Relaxed structures: amorphous SiO2/HfO2 with an oxide layer of 50% Te and 50% V

Each slab has the added oxide between SiO2 below and HfO2 above. Learned potentials melted, quenched and relaxed it. DFT then relaxed only its middle, for up to 12 steps.

A slab (Hf24O114Si24Te4V4), relaxed in r2SCAN:
170
Lattice="10.5 0 0 0 10.5 0 0 0 30" pbc="T T F"
O 4.651 5.591 5.343
O 7.371 4.934 5.371
O 1.428 1.684 5.618
O 9.384 2.866 5.613
O 2.756 3.813 5.579
O 6.246 7.569 5.558
O 9.777 0.232 5.883
Si 6.162 5.963 5.86
O 4.251 1.66 6.045
Si 10.389 1.69 6.187
O 6.855 2.518 6.223
Si 8.045 3.649 6.199
Si 3.29 5.213 6.162
O 2.093 6.323 6.174
O 6.211 10.37 6.184
Si 2.782 2.344 6.267
O 8.3 8.687 6.331
O 0.492 8.458 6.521
Si 6.706 8.83 6.504
Si 5.757 1.38 6.658
Si 9.676 9.382 6.766
Si 1.117 7.121 7.213
O 6.214 5.723 7.466
O 8.59 4.231 7.639
O 3.717 4.89 7.692
O 10.267 6.33 7.699
O 10.495 1.789 7.818
O 2.528 2.356 7.886
O 6.161 8.542 8.001
O 5.701 1.542 8.271
O 9.468 9.701 8.337
O 0.676 4.146 8.503
Si 9.78 4.975 8.465
Si 5.046 5.304 8.498
O 2.06 7.514 8.484
Si 1.121 2.605 8.66
O 5.39 4.001 9.365
O 4.86 6.621 9.398
Si 5.928 7.842 9.467
Si 5.548 2.415 9.619
Si 9.938 9.873 9.891
O 9.246 5.038 9.972
O 7.34 7.241 10.034
Si 1.605 7.947 9.98
O 1.017 9.464 9.96
O 1.399 2.41 10.213
O 0.381 6.972 10.307
O 4.319 1.77 10.475
O 9.714 0.824 10.598
O 6.879 2.365 10.565
O 5.309 8.767 10.667
O 9.11 8.904 10.878
Si 10.187 5.763 11.075
O 2.681 7.731 11.156
Si 8.212 7.672 11.345
O 6.837 0.007 11.601
Si 1.415 3.276 11.592
O 0.866 4.793 11.552
Si 6.892 1.561 11.963
O 9.09 6.486 12.034
Si 3.924 1.954 12.053
O 2.964 3.29 12.077
Si 6.003 9.228 12.069
Si 9.851 1.253 12.18
O 0.288 2.533 12.456
O 7.14 8.124 12.489
O 2.907 0.85 12.681
O 8.347 1.687 12.709
O 5.452 1.887 12.74
O 0.22 0.102 12.95
V 2.672 7.52 12.934
O 4.175 7 13.364
O 5.118 9.559 13.383
Te 6.051 5.629 13.534
Si 1.746 0.111 13.589
O 1.553 6.457 13.556
O 2.242 9.065 13.611
O 4.905 4.165 13.761
O 7.698 4.721 13.886
O 10.204 3.939 14.654
O 2.506 3.807 14.792
O 1.64 0.687 15.093
V 8.872 4.787 15.241
Te 5.61 10.193 15.197
V 3.966 4.426 15.341
Hf 1.157 5.285 15.383
O 5.812 5.857 15.376
O 9.736 6.208 15.518
O 3.252 5.947 15.932
O 5.779 8.49 15.871
O 3.986 0.044 15.959
O 8.448 0.307 16.315
Te 9.756 1.542 16.492
O 1.811 8.873 16.484
O 4.491 3.624 16.68
O 8.27 4.093 16.674
V 2.134 10.384 16.727
O 0.933 4.321 16.983
Hf 4.961 6.929 16.972
O 0.58 0.519 17.467
O 3.64 7.831 18.081
O 9.326 2.196 18.275
O 5.726 5.639 18.312
O 9.277 7.643 18.294
O 2.955 0.039 18.413
O 6.282 8.07 18.467
O 2.759 2.779 18.611
O 6.078 0.193 18.657
O 6.303 3.038 18.689
O 2.857 5.348 18.722
Te 8.055 8.998 18.77
Hf 4.454 3.925 18.915
Hf 8.11 3.936 18.854
Hf 1.224 4.155 18.926
O 9.827 5.036 18.918
Hf 4.582 9.415 19.03
O 1.061 7.772 19.92
Hf 2.663 1.36 20.088
Hf 6.332 1.536 20.122
Hf 9.892 6.706 20.064
Hf 2.753 6.808 20.114
Hf 9.835 1.308 20.196
O 0.867 2.619 20.228
Hf 6.168 6.636 20.152
O 4.496 2.502 20.365
O 8.162 2.628 20.393
O 7.762 5.316 20.407
O 7.949 7.925 20.387
O 8.099 0.087 20.508
O 4.521 7.902 20.458
O 0.968 0.132 20.578
O 4.351 0.051 20.64
O 4.606 5.259 20.592
O 1.111 5.377 20.63
O 2.748 1.228 22.243
O 6.243 1.226 22.237
O 9.752 1.229 22.235
O 2.748 6.476 22.239
O 6.246 6.477 22.239
O 9.749 6.48 22.237
O 2.747 3.954 22.433
O 6.244 3.956 22.428
O 9.745 3.958 22.43
O 2.749 9.203 22.431
O 6.245 9.205 22.435
O 9.748 9.209 22.431
Hf 0.995 5.074 22.723
Hf 4.495 5.075 22.724
Hf 7.995 5.074 22.722
Hf 0.999 10.325 22.724
Hf 4.496 10.324 22.728
Hf 7.996 10.323 22.722
Hf 2.746 2.49 23.825
Hf 6.244 2.489 23.818
Hf 9.746 2.488 23.817
Hf 2.746 7.739 23.822
Hf 6.246 7.738 23.823
Hf 9.747 7.741 23.819
O 0.996 1.2 24.194
O 4.497 1.201 24.197
O 7.997 1.199 24.188
O 0.994 3.641 24.248
O 7.993 3.639 24.244
O 4.496 6.449 24.194
O 7.998 6.45 24.191
O 0.997 6.451 24.191
O 0.997 8.892 24.249
O 7.997 8.89 24.248
O 4.496 3.642 24.25
O 4.495 8.891 24.255

A slab (Hf24O114Si24Te4V4), relaxed in r2SCAN:
170
Lattice="10.5 0 0 0 10.5 0 0 0 30" pbc="T T F"
O 0.847 8.879 5.066
O 0.932 1.259 5.282
O 0.265 6.257 5.393
O 2.784 7.264 5.408
Si 1.23 7.497 5.836
Si 0.783 10.255 5.917
O 1.045 3.868 5.987
O 5.348 8.243 6.018
O 8.918 4.305 6.055
O 4.71 5.647 6.146
Si 10.377 4.962 6.3
Si 4.135 7.156 6.265
Si 1.398 2.364 6.411
O 9.794 10.191 6.513
O 8.168 1.87 6.637
O 2.973 2.084 6.712
O 4.761 0.127 6.802
O 6.418 3.913 6.833
O 2.071 10.156 6.935
Si 7.937 3.423 7.01
O 7.31 9.97 7.018
Si 5.804 9.42 7.086
Si 8.584 0.428 7.26
Si 3.33 0.616 7.342
Si 5.347 4.935 7.462
O 1.03 7.616 7.466
O 0.608 2.029 7.792
O 3.703 7.353 7.824
O 10.328 5.417 7.862
O 4.253 4.157 8.371
O 5.888 6.121 8.484
O 8.192 3.64 8.583
Si 0.256 6.779 8.631
O 5.713 8.797 8.59
O 9.165 0.664 8.782
O 3.46 0.611 8.949
Si 4.938 7.411 8.88
Si 0.007 1.461 9.16
O 9.55 7.565 9.449
O 1.314 6.386 9.795
Si 3.888 3.719 9.891
O 1.072 0.576 9.97
O 2.627 2.716 9.971
O 10.114 2.673 10.14
Si 8.651 3.351 10.085
Si 2.599 1.11 10.203
O 4.27 7.617 10.315
O 7.613 2.249 10.62
O 5.163 3.123 10.694
O 3.35 4.993 10.682
O 8.795 4.666 11.008
Si 9.201 7.907 11.027
Si 1.984 5.726 11.11
O 7.618 7.96 11.428
O 9.834 9.37 11.402
Si 6.267 2.256 11.492
O 3.074 0.66 11.627
O 5.781 0.768 11.852
O 0.9 4.752 11.852
Si 4.053 7.482 11.912
O 9.908 6.801 11.975
Si 9.857 5.186 12.138
O 2.601 6.792 12.164
O 5.438 6.738 12.355
Te 10.206 0.2 12.697
O 3.963 8.841 12.748
Si 6.806 7.495 12.778
O 6.759 2.843 12.941
Hf 4.353 0.199 13.081
O 8.436 0.373 13.351
O 9.38 4.609 13.588
O 7.79 6.541 13.597
O 6.445 8.696 13.847
O 0.528 9.598 13.928
O 3.049 1.347 14.128
V 7.232 1.561 14.106
Si 8.245 5.319 14.543
O 5.726 0.882 14.722
O 6.87 4.556 14.952
O 4.207 3.838 15.056
O 5.407 6.692 15.111
O 8.018 2.285 15.246
Si 5.894 8.218 15.347
Te 2.409 2.538 15.401
O 0.868 1.169 15.727
V 5.296 4.996 15.653
O 4.715 9.203 15.823
O 8.956 5.87 15.887
Te 1.179 9.755 15.973
O 10.085 8.749 16.146
O 3.421 6.049 16.32
O 7.081 8.225 16.457
O 3.384 1.795 16.77
Hf 4.835 0.425 16.878
O 8.964 0.545 16.925
Hf 8.825 7.497 16.936
O 5.629 4.801 17.279
O 1.719 7.716 17.576
O 6.381 1.186 17.695
V 2.688 6.291 17.73
O 1.917 4.681 17.874
O 0.903 10.201 17.956
V 9.814 0.668 18.24
O 4.136 10.459 18.67
O 9.494 7.196 18.775
O 9.527 2.231 18.918
O 3.987 6.253 19.015
O 4.55 3.006 19.248
Hf 5.725 4.808 19.349
O 9.255 9.838 19.282
Hf 0.64 8.419 19.392
Te 0.868 4.402 19.519
Hf 5.969 1.533 19.586
O 7.213 5.991 19.588
O 7.058 3.322 19.749
O 1.357 6.484 19.721
O 1.704 2.646 19.771
O 6.186 9.982 20.093
O 2.43 8.641 20.32
Hf 4.197 9.732 20.556
Hf 8.774 2.699 20.812
Hf 3.36 3.015 20.818
Hf 8.665 6.642 20.752
Hf 3.132 6.623 20.862
O 2.128 4.709 21.011
Hf 8.088 9.912 20.976
O 7.324 1.323 21.14
O 4.426 1.212 21.199
O 9.606 4.65 21.21
O 4.649 4.768 21.188
O 10.149 8.142 21.188
O 4.664 7.943 21.311
O 7.513 8.078 21.285
O 9.848 1.1 21.354
O 3.491 2.907 22.925
O 8.738 2.905 22.922
O 3.486 6.398 22.927
O 8.735 6.398 22.929
O 3.489 9.897 22.929
O 8.737 9.895 22.927
O 0.763 2.901 23.122
O 6.014 2.9 23.117
O 0.761 6.4 23.131
O 6.012 6.399 23.125
O 0.763 9.898 23.125
O 6.013 9.899 23.122
Hf 4.901 1.15 23.411
Hf 10.151 1.15 23.409
Hf 4.897 4.649 23.41
Hf 10.148 4.649 23.414
Hf 4.898 8.147 23.412
Hf 10.148 8.149 23.418
Hf 2.235 2.9 24.509
Hf 7.485 2.9 24.506
Hf 2.234 6.398 24.514
Hf 7.483 6.398 24.512
Hf 2.234 9.898 24.513
Hf 7.483 9.898 24.51
O 1.088 1.15 24.936
O 3.528 1.151 24.881
O 6.338 1.151 24.935
O 8.777 1.152 24.876
O 1.086 4.648 24.941
O 3.526 4.649 24.884
O 6.336 4.648 24.935
O 8.777 4.648 24.886
O 3.526 8.148 24.882
O 6.335 8.15 24.938
O 8.775 8.149 24.887
O 1.085 8.151 24.945
